Relaxed point defects in Ca6ThO8 (Fm-3m)

Each is one defect in a periodic cell, named by the atoms that it adds and removes. Nearby atoms may have rearranged, and its site needn't be the most stable one. Unless it was free, the lattice is the bulk crystal's, which may come from another functional.

O in place of one Th atom (Ca24O33Th3, charge -4), loosely relaxed in r2SCAN:
60
Lattice="0 9.7574 0 -9.7574 0 0 0 0 9.7574" pbc="T T T"
O -7.255 0 0.001
O -4.856 2.606 0.008
Th -4.826 4.877 0.002
O -2.553 4.879 0.001
O -4.859 7.148 0.005
O -1.813 -0.001 0.318
Ca -7.407 0 2.298
Ca -9.718 2.306 2.278
O -4.832 4.88 2.289
Ca -2.321 4.877 2.341
Ca -9.72 7.452 2.278
O -7.272 2.445 2.442
Ca -4.835 2.395 2.38
Ca -7.321 4.878 2.379
O -7.273 7.313 2.441
Ca -4.836 7.368 2.38
O -9.681 0 2.518
O -2.408 2.443 2.461
O -2.41 7.31 2.461
O -4.797 0.002 2.608
O -9.71 4.878 2.598
Ca -2.198 9.756 2.567
O -7.133 0.001 4.86
O -2.568 0.002 4.909
O -4.844 2.287 4.87
Ca -7.346 2.388 4.875
Ca -2.412 2.487 4.886
O -9.738 2.606 4.877
Th -9.713 4.873 4.869
O -7.43 4.88 4.871
O -2.258 4.882 4.877
O -9.739 7.146 4.877
Ca -2.415 7.276 4.886
Ca -7.346 7.371 4.873
O -4.845 7.465 4.872
Th -4.868 9.754 4.874
O -4.91 0 7.116
O -9.701 4.879 7.142
Ca -2.184 9.755 7.242
O -9.689 0 7.294
O -7.265 2.444 7.309
O -2.387 2.453 7.292
Ca -7.298 4.877 7.349
O -7.263 7.31 7.308
O -2.386 7.301 7.292
Ca -4.828 2.35 7.401
Ca -2.325 4.877 7.409
Ca -4.826 7.406 7.397
Ca -9.703 2.33 7.451
O -4.827 4.879 7.477
Ca -9.702 7.427 7.454
Ca -7.412 9.756 7.451
O -3.135 -0.001 9.325
Ca -2.282 2.237 9.745
O -9.721 2.506 9.742
O -9.72 7.247 9.745
Ca -2.281 7.517 9.745
Ca -7.418 2.312 9.753
O -7.108 4.876 9.751
Ca -7.418 7.445 9.751

O in place of one Th atom (Ca24O33Th3, charge -6), loosely relaxed in r2SCAN:
60
Lattice="0 9.7574 0 -9.7574 0 0 0 0 9.7574" pbc="T T T"
Ca -2.24 1.617 0.02
O -4.787 2.601 0.025
Ca -2.141 7.683 0.055
O -5.011 7.148 0.204
O -1.193 9.647 1.177
Ca -0.065 7.68 2.121
Ca -7.069 9.753 2.056
Ca -0.031 1.622 2.226
Ca -2.184 4.831 2.183
O -7.262 2.416 2.348
O -4.865 4.812 2.259
Ca -7.429 4.888 2.323
O -2.449 2.363 2.446
Ca -4.838 2.478 2.41
O -7.271 7.279 2.386
Ca -4.933 7.134 2.538
O -2.509 7.233 2.505
O -4.887 0.022 2.605
O -9.722 5.17 2.564
Ca -2.639 9.584 2.641
O -8.979 9.474 3.105
Ca -8.004 8.056 4.568
O -4.819 2.276 4.814
Ca -7.399 2.399 4.797
Ca -2.414 2.479 4.837
O -0.03 2.604 4.78
O -7.471 4.743 4.769
Th -9.731 4.888 4.811
O -4.787 7.512 4.79
O -2.609 0.024 4.887
O -2.267 4.81 4.857
Ca -2.542 7.13 4.93
Th -4.93 9.736 4.926
O -0.212 7.148 5.022
O -7.112 0.21 5.097
O -5.108 0.207 7.11
O -9.698 4.866 7.094
Ca -7.113 5.019 7.111
Ca -2.055 9.748 7.062
O -9.666 0.022 7.222
O -2.352 2.412 7.259
O -7.302 2.56 7.299
O -2.391 7.272 7.271
Ca -7.442 0.058 7.441
Ca -9.705 2.425 7.447
Ca -4.803 2.397 7.396
Ca -2.323 4.884 7.43
Ca -9.708 7.369 7.436
O -7.347 7.377 7.354
O -4.77 4.741 7.465
Ca -4.586 8.037 7.978
O -3.122 9.471 8.958
O -7.231 0.028 9.668
O -9.733 2.369 9.728
Ca -7.449 2.43 9.702
O -7.096 4.872 9.699
Th -4.812 4.886 9.722
O -2.564 5.164 9.721
O -9.676 7.254 9.669
Ca -7.436 7.373 9.706

O in place of one Th atom (Ca24O33Th3, charge -1, atomic moments summing to 0.9 μB), loosely relaxed in r2SCAN:
60
Lattice="0 9.7574 0 -9.7574 0 0 0 0 9.7574" pbc="T T T"
Ca -7.265 2.312 0.005
Ca -2.494 2.318 0.002
O -4.877 2.59 0.022
O -7.164 4.789 0.01
O -2.585 4.791 0.012
O -0.004 7.313 0.004
O -0.003 1.937 0.211
O -0.007 0.473 0.471
O -0.004 0.211 1.935
Ca -7.267 0.006 2.313
Ca -2.499 0.01 2.313
O -4.881 4.892 2.284
Ca -0.002 7.253 2.252
O -7.318 2.446 2.443
O -2.443 2.448 2.442
Ca -7.317 4.884 2.428
Ca -2.445 4.887 2.429
O -7.333 7.332 2.408
Ca -4.881 7.331 2.413
O -2.429 7.337 2.403
Ca -4.88 2.48 2.475
Ca -0.002 2.512 2.515
O -4.885 0.025 2.589
O -0.002 4.852 2.61
O -7.166 0.012 4.787
O -2.589 0.013 4.786
O -0.002 7.202 4.772
O -4.881 2.29 4.888
Ca -7.317 2.429 4.881
Ca -2.446 2.43 4.879
O -0.002 2.613 4.855
O -7.49 4.869 4.869
O -2.271 4.871 4.868
Th -0.002 4.942 4.93
Ca -7.373 7.373 4.856
Ca -2.388 7.374 4.854
O -4.88 7.477 4.855
Th -4.876 9.745 4.887
O -4.872 9.756 7.147
O -0.002 4.777 7.192
O -0.003 0.004 7.312
Ca -9.756 2.248 7.252
O -7.328 2.41 7.332
Ca -4.875 2.417 7.328
O -2.423 2.413 7.328
O -7.333 7.31 7.305
Ca -4.879 7.338 7.333
O -2.426 7.309 7.305
Ca -7.372 4.86 7.372
Ca -2.389 4.862 7.374
Ca -7.438 9.739 7.398
Ca -2.328 9.741 7.392
O -4.88 4.858 7.484
Ca -0.002 7.472 7.474
O -2.499 0 9.749
Th -4.872 4.891 9.748
Ca -7.437 7.398 9.738
Ca -2.326 7.396 9.735
O -4.889 7.155 9.752
O -7.261 9.752 9.756

O in place of one Th atom (Ca24O33Th3, charge -3, atomic moments summing to 0.9 μB), loosely relaxed in r2SCAN:
60
Lattice="0 9.7574 0 -9.7574 0 0 0 0 9.7574" pbc="T T T"
O -4.83 2.601 0.009
O -2.552 4.888 -0.001
O -4.842 7.152 0.009
O -1.792 9.754 0.326
Ca -7.407 -0.001 2.321
Ca -9.718 2.312 2.33
O -4.833 4.879 2.272
Ca -9.719 7.445 2.33
O -7.279 2.438 2.431
Ca -4.836 2.389 2.384
Ca -7.317 4.877 2.39
Ca -2.336 4.881 2.354
O -7.28 7.317 2.433
Ca -4.839 7.368 2.385
O -9.705 0 2.49
O -2.402 2.442 2.45
O -2.404 7.317 2.454
O -4.802 0 2.604
Ca -2.216 0 2.599
O -9.716 4.884 2.593
O -7.144 9.756 4.842
Th -4.887 0.002 4.872
O -2.58 0 4.898
O -4.843 2.285 4.873
Ca -7.334 2.392 4.872
Ca -2.426 2.496 4.884
O -9.735 2.609 4.872
Th -9.709 4.878 4.879
O -7.433 4.878 4.874
O -2.253 4.878 4.875
O -9.734 7.148 4.878
Ca -2.426 7.259 4.885
Ca -7.332 7.364 4.874
O -4.843 7.475 4.877
O -4.906 9.756 7.125
Ca -2.171 -0.001 7.183
O -9.703 4.876 7.156
O -9.697 0 7.304
O -7.272 2.44 7.315
O -2.38 2.447 7.299
O -7.274 7.313 7.317
O -2.382 7.31 7.3
Ca -9.702 2.318 7.411
Ca -4.832 2.352 7.394
Ca -7.293 4.875 7.351
Ca -2.331 4.878 7.393
Ca -9.704 7.437 7.407
Ca -4.834 7.403 7.395
Ca -7.411 9.756 7.435
O -4.824 4.878 7.486
O -3.063 0.002 9.327
Ca -2.298 2.275 9.745
Ca -2.304 7.478 9.746
Ca -7.39 2.313 9.753
O -9.716 2.452 9.752
O -7.124 4.871 9.755
Th -4.846 4.875 9.755
O -9.722 7.308 9.756
Ca -7.387 7.449 9.754
O -7.276 9.755 9.754

O in place of one Th atom (Ca24O33Th3, charge -5, atomic moments summing to 0.9 μB), loosely relaxed in r2SCAN:
60
Lattice="0 9.7574 0 -9.7574 0 0 0 0 9.7574" pbc="T T T"
O -4.755 2.594 0.014
Ca -2.141 7.502 0.039
O -5.001 7.138 0.223
O -1.138 9.627 1.024
Ca -7.129 0.007 2.059
Ca -0.056 7.503 2.106
Ca -0.009 1.845 2.247
O -4.86 4.801 2.27
Ca -2.261 4.816 2.262
Ca -7.415 4.883 2.346
O -2.434 2.342 2.434
O -7.286 2.416 2.354
Ca -4.844 2.447 2.403
O -7.334 7.315 2.413
Ca -4.947 7.15 2.547
O -2.489 7.226 2.486
O -9.743 5.093 2.561
Ca -2.585 9.59 2.586
O -4.882 9.755 2.612
O -9.211 9.51 2.954
Ca -8.131 8.143 4.548
O -4.807 2.258 4.812
Ca -7.349 2.435 4.82
Ca -2.396 2.445 4.844
O -0.011 2.595 4.753
O -7.467 4.752 4.773
Th -9.728 4.874 4.822
O -4.773 7.505 4.788
O -2.267 4.796 4.857
Ca -2.543 7.144 4.941
Th -4.921 9.713 4.923
O -2.609 9.756 4.883
O -7.131 0.227 5.022
O -0.241 7.134 5.019
O -5.006 0.204 7.14
O -9.709 4.864 7.093
Ca -7.099 5.052 7.098
Ca -2.056 9.751 7.125
O -9.65 0.01 7.164
O -2.352 2.409 7.283
O -7.282 2.553 7.288
O -2.41 7.298 7.329
Ca -7.423 0.056 7.436
Ca -9.689 2.422 7.437
Ca -4.822 2.427 7.353
Ca -2.337 4.873 7.415
Ca -9.691 7.369 7.433
O -7.326 7.399 7.364
O -4.769 4.76 7.469
Ca -4.587 8.036 8.028
O -2.986 9.509 9.186
O -7.204 0.026 9.663
O -9.732 2.423 9.726
Ca -7.445 2.433 9.693
O -7.092 4.871 9.721
Th -4.823 4.872 9.731
O -2.562 5.079 9.742
O -9.678 7.19 9.666
Ca -7.434 7.377 9.705
Ca -2.263 1.85 9.755

Ca in place of one O atom (Ca25O31Th4, charge +2), loosely relaxed in r2SCAN:
60
Lattice="0 9.7574 0 -9.7574 0 0 0 0 9.7574" pbc="T T T"
O -2.47 0.008 0.004
O -2.697 4.866 0.008
Ca -2.444 7.261 0.006
Ca -4.932 0.108 0.109
Ca -2.425 2.474 0.05
Th -4.936 4.758 0.117
O -0.05 9.71 2.249
O -2.265 2.441 2.435
Ca -0.033 2.439 2.437
Ca -2.43 4.828 2.403
Ca -7.408 4.927 2.399
O -4.915 5.059 2.417
O -7.406 7.319 2.436
Ca -4.882 7.316 2.437
O -2.441 7.317 2.434
Ca -0.065 7.315 2.432
Ca -2.431 0.053 2.467
O -4.911 9.573 2.451
Ca -7.418 9.708 2.479
O -0.048 4.923 2.622
Th -4.927 0.127 4.748
Ca -2.43 2.41 4.827
Ca -4.931 4.771 4.767
O -2.693 0.018 4.86
Ca -7.418 2.401 4.927
O -0.051 2.624 4.921
O -7.37 4.91 4.905
O -2.474 4.874 4.867
Th -0.04 4.877 4.87
O -0.047 7.14 4.888
Ca -7.399 7.375 4.891
O -4.918 7.435 4.885
Ca -2.441 7.385 4.859
O -7.163 9.749 4.887
O -4.912 2.425 5.057
O -0.046 4.896 7.134
O -4.92 9.749 7.2
Ca -2.446 0.014 7.257
O -7.406 2.44 7.315
Ca -4.878 2.44 7.313
O -2.441 2.438 7.316
Ca -0.062 2.44 7.316
O -7.382 7.317 7.314
Ca -4.909 7.32 7.313
O -2.468 7.318 7.313
Ca -0.055 7.321 7.31
Ca -7.403 9.741 7.262
Ca -7.398 4.894 7.37
O -4.916 4.889 7.426
Ca -2.442 4.869 7.372
O -0.049 9.743 7.494
O -4.918 2.459 9.569
O -0.049 2.26 9.708
Ca -7.406 2.481 9.709
O -7.167 4.889 9.745
O -4.919 7.206 9.743
Ca -7.402 7.263 9.737
O -0.049 7.498 9.735
O -7.365 9.729 9.725
Th -0.034 0.008 9.754

Ca in place of one O atom (Ca25O31Th4, charge +4), loosely relaxed in r2SCAN:
60
Lattice="0 9.7574 0 -9.7574 0 0 0 0 9.7574" pbc="T T T"
O -7.375 0.039 0.034
O -2.473 0.015 0.011
O -9.727 2.267 0.03
Ca -2.444 2.473 0.049
O -7.174 4.832 0.044
O -2.688 4.856 0.018
O -0.031 7.502 -0.001
Ca -4.922 0.08 0.076
Th -4.916 4.792 0.087
O -9.724 0.038 2.26
O -2.287 2.44 2.436
Ca -0.138 2.442 2.434
Ca -2.442 4.827 2.402
O -4.976 5.03 2.41
Ca -7.397 5.086 2.403
O -7.405 7.319 2.436
Ca -4.845 7.317 2.433
O -2.438 7.319 2.435
Ca -0.084 7.32 2.435
Ca -2.446 0.054 2.466
Ca -7.397 9.551 2.467
O -4.974 9.605 2.46
O -9.726 4.845 2.611
O -7.178 0.049 4.827
Th -4.921 0.091 4.786
Ca -2.436 2.405 4.824
O -9.727 2.614 4.84
O -7.375 4.844 4.837
Ca -4.922 4.795 4.791
O -2.69 0.023 4.852
O -2.472 4.864 4.86
Th -0.059 4.879 4.875
O -0.029 7.137 4.872
Ca -7.408 7.378 4.914
O -4.931 7.415 4.88
Ca -2.431 7.385 4.873
O -4.98 2.414 5.028
Ca -7.4 2.408 5.084
O -0.03 4.879 7.129
Ca -2.433 0.001 7.249
O -4.933 9.753 7.22
O -7.406 2.44 7.317
Ca -4.844 2.441 7.314
O -2.438 2.44 7.313
Ca -0.084 2.444 7.318
O -7.382 7.319 7.315
Ca -4.895 7.32 7.311
O -2.459 7.319 7.313
Ca -0.062 7.322 7.314
Ca -7.41 9.72 7.259
Ca -7.41 4.918 7.371
O -4.933 4.886 7.41
Ca -2.434 4.879 7.378
O -0.03 0.005 7.499
Ca -7.399 2.472 9.548
O -4.977 2.467 9.602
O -4.934 7.225 9.744
Ca -7.413 7.261 9.716
Th -0.059 0 9.753
Ca -2.433 7.251 9.753

Ca in place of one O atom (Ca25O31Th4, charge -2), loosely relaxed in r2SCAN:
60
Lattice="0 9.7574 0 -9.7574 0 0 0 0 9.7574" pbc="T T T"
Th -4.918 4.836 0.023
O -2.612 4.909 0.006
O -4.849 7.144 0.004
Ca -2.453 7.305 0.014
Ca -8.107 1.649 1.669
O -4.826 4.931 2.306
O -0.005 9.746 2.306
Ca -4.856 2.421 2.415
O -2.54 2.446 2.443
Ca -7.334 4.9 2.416
O -7.31 7.214 2.444
O -2.424 7.333 2.435
Ca -2.497 4.928 2.481
Ca -4.829 7.262 2.48
Ca -0.022 7.312 2.461
Ca -2.444 9.735 2.463
Ca -0.335 2.583 2.592
O -0.183 5.034 2.583
Ca -7.185 9.42 2.6
O -4.721 9.574 2.581
Th -4.925 0.039 4.833
Th -9.717 4.833 4.835
O -2.618 0.002 4.909
O -4.82 2.318 4.926
Ca -7.365 2.392 4.906
Ca -2.499 2.492 4.934
O -7.439 4.937 4.928
O -2.278 4.925 4.925
O -0.001 7.142 4.909
Ca -7.266 7.257 4.935
Ca -2.428 7.332 4.908
O -4.834 7.479 4.925
O -0.158 2.57 5.03
O -7.189 9.599 5.031
O -4.846 0.007 7.138
O -9.752 4.912 7.139
O -7.3 2.458 7.222
Ca -2.454 0.02 7.292
Ca -4.83 2.491 7.254
O -2.415 2.463 7.34
Ca -0.017 2.468 7.317
Ca -7.269 4.926 7.255
Ca -2.412 4.91 7.336
Ca -9.736 7.305 7.293
O -7.293 7.341 7.341
Ca -4.846 7.346 7.335
O -2.412 7.344 7.346
Ca -7.288 9.74 7.319
O -4.834 4.924 7.472
O -0.004 9.754 7.484
Ca -7.179 2.58 9.432
O -4.729 2.578 9.599
O -7.178 5.03 9.598
O -2.277 0 9.747
Ca -2.444 2.465 9.731
Ca -7.292 7.316 9.733
O -0.001 7.479 9.749
Th -0.023 9.732 9.736
O -7.462 0.012 9.753
O -9.743 2.295 9.75

Ca in place of one O atom (Ca25O31Th4, charge -4), loosely relaxed in r2SCAN:
60
Lattice="0 9.7574 0 -9.7574 0 0 0 0 9.7574" pbc="T T T"
Th -9.675 0.082 0.087
Th -4.984 4.772 0.088
O -4.738 5.02 2.345
O -0.157 9.6 2.347
Ca -7.338 2.419 2.437
Ca -4.723 2.424 2.426
O -2.45 2.432 2.428
Ca -0.179 2.434 2.428
Ca -2.449 4.909 2.426
Ca -7.331 5.034 2.428
O -7.325 7.307 2.428
Ca -4.848 7.309 2.426
O -2.447 7.311 2.433
Ca -0.047 7.308 2.427
Ca -7.326 9.578 2.429
Ca -2.449 9.711 2.427
O -0.153 5.013 2.51
O -4.744 9.604 2.509
Th -4.984 0.084 4.775
Th -9.674 4.774 4.775
Ca -2.45 2.431 4.906
O -2.25 4.882 4.879
O -0.022 7.109 4.878
Ca -7.327 7.308 4.906
Ca -2.452 7.307 4.864
O -4.876 7.51 4.879
O -2.652 9.736 4.878
O -4.746 2.349 5.017
Ca -7.302 2.456 5.037
O -0.16 2.516 5.016
O -7.408 5.012 5.018
O -7.241 9.598 5.016
O -0.026 4.883 7.105
O -4.875 9.732 7.106
O -7.324 2.433 7.311
Ca -4.847 2.424 7.314
O -2.447 2.42 7.308
Ca -0.046 2.427 7.305
Ca -7.332 4.91 7.314
Ca -2.453 4.866 7.305
O -7.337 7.311 7.308
Ca -4.891 7.305 7.305
O -2.452 7.305 7.305
Ca -0.012 7.307 7.306
Ca -7.331 9.711 7.305
Ca -2.449 9.745 7.306
O -4.876 4.881 7.514
O -0.022 9.735 7.513
O -0.15 2.347 9.602
Ca -7.331 2.427 9.586
O -4.735 2.513 9.601
O -7.245 5.021 9.6
O -7.41 9.606 9.603
Ca -2.446 2.43 9.709
O -2.648 4.883 9.73
O -4.873 7.106 9.729
Ca -7.327 7.31 9.71
Ca -2.451 7.306 9.744
O -0.023 7.507 9.732
O -2.247 9.733 9.731

Ca in place of one O atom (Ca25O31Th4, charge +3, atomic moments summing to 0.2 μB), loosely relaxed in r2SCAN:
60
Lattice="0 9.7574 0 -9.7574 0 0 0 0 9.7574" pbc="T T T"
O -7.375 0.006 0.002
O -2.474 0.014 0.01
O -7.173 4.868 0.009
O -2.696 4.863 0.014
Ca -2.436 7.258 0.001
Ca -4.926 0.094 0.092
Ca -2.43 2.477 0.05
Th -4.931 4.772 0.102
O -0.01 9.747 2.25
O -2.254 2.441 2.435
Ca -0.053 2.441 2.435
Ca -2.433 4.826 2.401
Ca -7.407 4.992 2.399
O -4.949 5.045 2.414
O -7.406 7.319 2.436
Ca -4.864 7.319 2.434
O -2.438 7.319 2.434
Ca -0.074 7.319 2.434
Ca -2.432 0.054 2.47
Ca -7.409 9.645 2.474
O -4.946 9.593 2.455
O -0.01 4.891 2.622
Th -4.93 0.109 4.766
Ca -2.43 2.404 4.823
Ca -4.926 4.786 4.78
O -7.173 0.013 4.863
O -2.695 0.018 4.858
O -0.01 2.623 4.886
O -7.375 4.875 4.87
O -2.475 4.866 4.863
Th -0.051 4.883 4.878
O -0.04 7.141 4.882
Ca -7.408 7.373 4.902
O -4.924 7.427 4.884
Ca -2.437 7.381 4.865
Ca -7.409 2.402 4.988
O -4.948 2.42 5.043
O -0.039 4.887 7.135
O -4.924 9.749 7.207
Ca -2.438 0.01 7.254
O -7.407 2.44 7.314
Ca -4.863 2.441 7.316
O -2.438 2.441 7.315
Ca -0.073 2.441 7.313
O -7.382 7.319 7.315
Ca -4.903 7.32 7.312
O -2.464 7.32 7.312
Ca -0.058 7.32 7.313
Ca -7.407 9.732 7.262
Ca -7.406 4.906 7.368
O -4.923 4.89 7.42
Ca -2.437 4.873 7.375
O -0.04 9.751 7.495
Ca -7.407 2.478 9.641
O -4.95 2.461 9.589
O -0.011 2.258 9.741
O -4.923 7.212 9.742
Ca -7.408 7.264 9.727
O -0.04 7.497 9.745
Th -0.051 9.755 9.75

Ca in place of one O atom (Ca25O31Th4, charge -1, atomic moments summing to 0.5 μB), loosely relaxed in r2SCAN:
60
Lattice="0 9.7574 0 -9.7574 0 0 0 0 9.7574" pbc="T T T"
O -7.472 0.004 0.009
O -9.752 2.285 0.008
Th -4.922 4.835 0.032
O -2.616 4.905 0.016
O -4.853 7.14 0.016
Ca -2.46 7.297 0.018
O -0.002 7.469 0.006
O -2.287 9.755 0.004
Ca -8.081 1.675 1.608
O -9.725 0.028 2.272
O -4.826 4.933 2.315
Ca -4.863 2.431 2.418
Ca -7.323 4.893 2.42
O -2.537 2.444 2.461
Ca -2.505 4.933 2.481
O -7.313 7.219 2.462
Ca -4.825 7.255 2.48
O -2.418 7.339 2.453
Ca -0.022 7.301 2.455
Ca -2.455 9.736 2.456
Ca -0.337 2.576 2.589
O -0.169 4.985 2.613
Ca -7.189 9.419 2.594
O -4.772 9.59 2.613
Th -4.881 0.018 4.878
O -2.593 0.004 4.907
O -4.845 2.299 4.908
Ca -7.363 2.395 4.916
Ca -2.502 2.493 4.931
Th -9.74 4.876 4.878
O -7.459 4.912 4.91
O -2.284 4.92 4.92
O -9.754 7.165 4.906
Ca -7.264 7.254 4.932
Ca -2.422 7.336 4.915
O -4.838 7.474 4.922
O -0.151 2.605 4.995
O -7.153 9.606 4.995
O -4.849 0.002 7.162
O -7.304 2.453 7.201
Ca -4.819 2.504 7.245
O -9.756 4.908 7.162
Ca -7.255 4.937 7.246
Ca -2.451 0.017 7.31
O -2.414 2.46 7.328
Ca -0.027 2.464 7.309
Ca -9.74 7.306 7.311
O -7.298 7.343 7.329
O -2.412 7.345 7.349
Ca -7.292 9.73 7.311
Ca -2.421 4.913 7.352
Ca -4.844 7.335 7.352
O -9.754 0.003 7.467
O -4.836 4.921 7.477
Ca -7.163 2.595 9.384
O -4.731 2.576 9.58
O -7.182 5.026 9.579
Ca -2.45 2.464 9.731
Ca -7.293 7.308 9.732
Th -0.034 9.722 9.715

Ca in place of one O atom (Ca25O31Th4, charge -3, atomic moments summing to 0.5 μB), loosely relaxed in r2SCAN:
60
Lattice="0 9.7574 0 -9.7574 0 0 0 0 9.7574" pbc="T T T"
Th -9.666 0.088 0.089
Th -4.987 4.764 0.092
O -4.728 5.025 2.343
O -0.158 9.595 2.344
Ca -7.321 2.4 2.416
O -2.442 2.436 2.432
Ca -0.193 2.422 2.422
Ca -2.434 4.909 2.41
Ca -7.316 5.037 2.421
O -7.329 7.294 2.432
Ca -4.848 7.321 2.417
O -2.438 7.303 2.426
Ca -0.045 7.296 2.412
Ca -2.458 9.711 2.418
Ca -4.701 2.467 2.465
O -0.097 4.958 2.538
Ca -7.362 9.552 2.467
O -4.77 9.631 2.495
Th -4.986 0.09 4.763
Th -9.715 4.818 4.815
Ca -2.438 2.415 4.907
O -2.258 4.886 4.885
O -0.03 7.119 4.885
Ca -7.314 7.297 4.906
Ca -2.466 7.319 4.859
O -4.88 7.519 4.877
O -2.659 9.739 4.874
O -4.739 2.349 5.023
Ca -7.295 2.445 5.046
O -0.099 2.543 4.959
O -7.436 4.96 4.965
O -7.239 9.592 5.019
O -0.033 4.888 7.113
O -4.876 9.732 7.094
O -7.326 2.436 7.299
Ca -4.846 2.414 7.325
O -2.438 2.418 7.301
Ca -0.045 2.414 7.295
Ca -7.318 4.911 7.302
Ca -2.469 4.861 7.318
O -7.333 7.303 7.301
Ca -4.893 7.309 7.31
O -2.455 7.307 7.306
Ca -0.011 7.321 7.32
Ca -7.322 9.712 7.316
Ca -2.454 9.742 7.308
O -4.88 4.876 7.523
O -0.018 9.739 7.521
O -0.154 2.347 9.597
Ca -7.365 2.466 9.559
O -4.766 2.498 9.632
O -7.241 5.023 9.593
O -7.399 9.632 9.631
Ca -2.455 2.422 9.71
O -2.658 4.878 9.733
O -4.876 7.095 9.731
Ca -7.321 7.319 9.711
Ca -2.457 7.31 9.743
O -0.021 7.517 9.736
O -2.237 9.734 9.731

Th in place of one O atom (Ca24O31Th5, charge +2, atomic moments summing to 1 μB), loosely relaxed in r2SCAN:
60
Lattice="0 9.7574 0 -9.7574 0 0 0 0 9.7574" pbc="T T T"
O -4.834 4.931 2.249
Ca -2.499 0.02 2.289
Ca -0.025 2.619 2.257
Ca -9.734 7.246 2.272
Ca -7.185 9.725 2.309
Ca -4.776 2.492 2.38
O -2.405 2.49 2.385
Ca -2.441 4.939 2.392
Ca -7.242 4.977 2.387
O -7.267 7.342 2.386
O -2.409 7.347 2.384
Ca -4.821 7.351 2.385
O -0.02 9.731 2.401
O -4.833 0.027 2.566
O 0.001 4.936 2.577
Th -4.835 0.045 4.83
Th -9.687 0.076 4.8
O -2.383 0.056 4.811
Th -9.708 4.917 4.824
O -2.219 4.931 4.826
Ca -2.475 7.281 4.837
O -9.697 7.398 4.834
O -4.822 7.536 4.843
O -4.831 2.309 4.851
O -0.015 2.472 4.9
Ca -7.178 2.578 4.903
Ca -2.499 2.587 4.857
O -7.446 4.931 4.874
Ca -7.163 7.261 4.853
O -7.266 9.74 4.897
O -4.818 0.034 7.095
O -9.707 4.929 7.074
O -9.689 0.042 7.239
Ca -2.468 0.04 7.342
O -7.268 2.489 7.287
Ca -4.821 2.489 7.288
O -2.409 2.493 7.286
Ca -7.245 4.934 7.288
Ca -2.431 4.926 7.282
O -7.267 7.347 7.288
Ca -4.828 7.349 7.288
O -2.397 7.354 7.278
Ca -7.162 0.024 7.371
Ca -9.734 2.604 7.386
O -4.833 4.923 7.433
Ca -9.717 7.25 7.384
Th -9.708 0.048 9.715
O -7.445 0.014 9.708
O -2.219 0.045 9.698
O -9.749 2.297 9.699
Ca -7.24 2.488 9.653
Ca -2.441 2.484 9.694
O -4.832 2.614 9.705
O -7.137 4.932 9.706
Th -4.847 4.904 9.72
O -2.557 4.924 9.71
O -4.834 7.198 9.71
Ca -7.243 7.353 9.7
Ca -2.433 7.357 9.707
O -9.715 7.555 9.705

Th in place of one O atom (Ca24O31Th5, charge +4), loosely relaxed in r2SCAN:
60
Lattice="0 9.7574 0 -9.7574 0 0 0 0 9.7574" pbc="T T T"
Th -4.906 4.85 0.035
O -4.926 7.229 0.048
Ca -2.46 7.296 0.043
O -0.032 7.38 0.037
O -2.375 9.724 0.034
Th -9.74 0.016 0.051
O -4.918 2.434 0.086
Ca -2.387 2.394 0.143
O -7.323 4.839 0.084
O -2.528 4.829 0.051
Ca -0.065 4.778 0.138
Ca -7.362 7.37 0.14
Ca -4.979 9.692 0.141
O -4.973 4.783 2.267
O -0.18 9.577 2.349
Ca -4.851 2.385 2.509
O -2.606 2.39 2.495
Ca -7.373 4.907 2.507
O -0.064 4.99 2.497
O -7.365 7.152 2.493
O -2.521 7.236 2.469
Ca -0.04 7.283 2.512
O -4.764 9.693 2.499
Ca -2.474 9.716 2.509
Ca -2.519 4.799 2.554
Ca -4.957 7.237 2.552
Th -8.825 0.931 3.808
Th -0.014 4.802 4.826
Th -4.955 9.736 4.83
Ca -2.431 2.375 4.876
O -2.251 4.822 4.918
O -0.064 7.08 4.901
Ca -7.384 7.326 4.875
Ca -2.485 7.277 4.889
O -4.939 7.502 4.914
O -2.677 9.696 4.898
O -4.672 2.212 4.997
O -0.053 2.415 5.022
O -7.545 5.085 4.997
O -7.342 9.703 5.023
Ca -6.564 3.192 5.291
Ca -0.018 2.396 7.329
Ca -2.506 4.834 7.273
O -0.046 4.855 7.293
Ca -4.925 7.257 7.268
O -2.491 7.268 7.346
Ca -0.053 7.34 7.28
Ca -7.363 9.739 7.329
O -4.904 9.715 7.294
Ca -2.42 9.706 7.277
O -2.427 2.4 7.397
O -7.257 2.5 7.372
O -7.358 7.33 7.397
Ca -4.745 2.332 7.463
Ca -7.428 5.012 7.461
O -4.965 4.795 7.55
O -0.025 9.734 7.569
O -7.409 0.017 9.645
O -9.742 2.349 9.643
Ca -7.359 2.399 9.713

Th in place of one O atom (Ca24O31Th5, charge -2), loosely relaxed in r2SCAN:
60
Lattice="0 9.7574 0 -9.7574 0 0 0 0 9.7574" pbc="T T T"
O -9.756 2.266 -0.001
Ca -2.455 2.443 0.002
O -2.581 4.875 0.001
Ca -7.378 7.204 -0.001
O -4.898 7.217 0.004
Ca -2.447 7.308 0.001
O -0.002 7.482 0
O -2.32 9.747 0.011
Th -0.016 9.756 0.003
O -0.002 0 2.273
O -4.894 4.871 2.295
Ca -2.447 -0.001 2.447
Ca -4.907 2.456 2.448
Ca -2.463 4.878 2.438
Ca -0.025 7.311 2.446
Ca -0.029 2.443 2.45
O -7.386 2.499 2.497
O -2.439 2.463 2.461
Ca -7.309 4.879 2.465
O -7.378 7.258 2.5
Ca -4.907 7.3 2.454
O -2.441 7.296 2.462
O -4.9 9.753 2.543
Ca -7.379 0.001 2.551
O -0.02 4.879 2.598
O -7.162 0 4.881
Th -4.87 0 4.873
O -2.584 -0.001 4.884
O -4.898 2.297 4.868
Ca -2.468 2.441 4.879
Ca -7.308 2.471 4.876
O -0.026 2.592 4.881
O -7.479 4.882 4.876
O -2.295 4.878 4.878
Th -0.014 4.877 4.879
O -0.021 7.162 4.878
Ca -7.31 7.292 4.878
Ca -2.464 7.318 4.879
O -4.895 7.461 4.887
Ca -7.391 0.001 7.195
O -4.905 0.007 7.205
O -0.026 4.876 7.161
Ca -0.03 2.448 7.311
O -7.387 2.504 7.252
Ca -4.912 2.455 7.305
O -2.442 2.461 7.295
Ca -7.307 4.881 7.287
Ca -2.469 4.878 7.317
O -7.387 7.261 7.258
Ca -4.908 7.306 7.305
O -2.439 7.297 7.294
Ca -0.029 7.305 7.315
Ca -2.454 9.756 7.318
O -9.756 -0.001 7.496
O -4.898 4.889 7.46
Th -4.915 0.006 9.748
O -4.904 2.546 9.75
Ca -7.39 2.559 9.756
O -7.164 4.873 9.756
Th -4.869 4.882 9.756
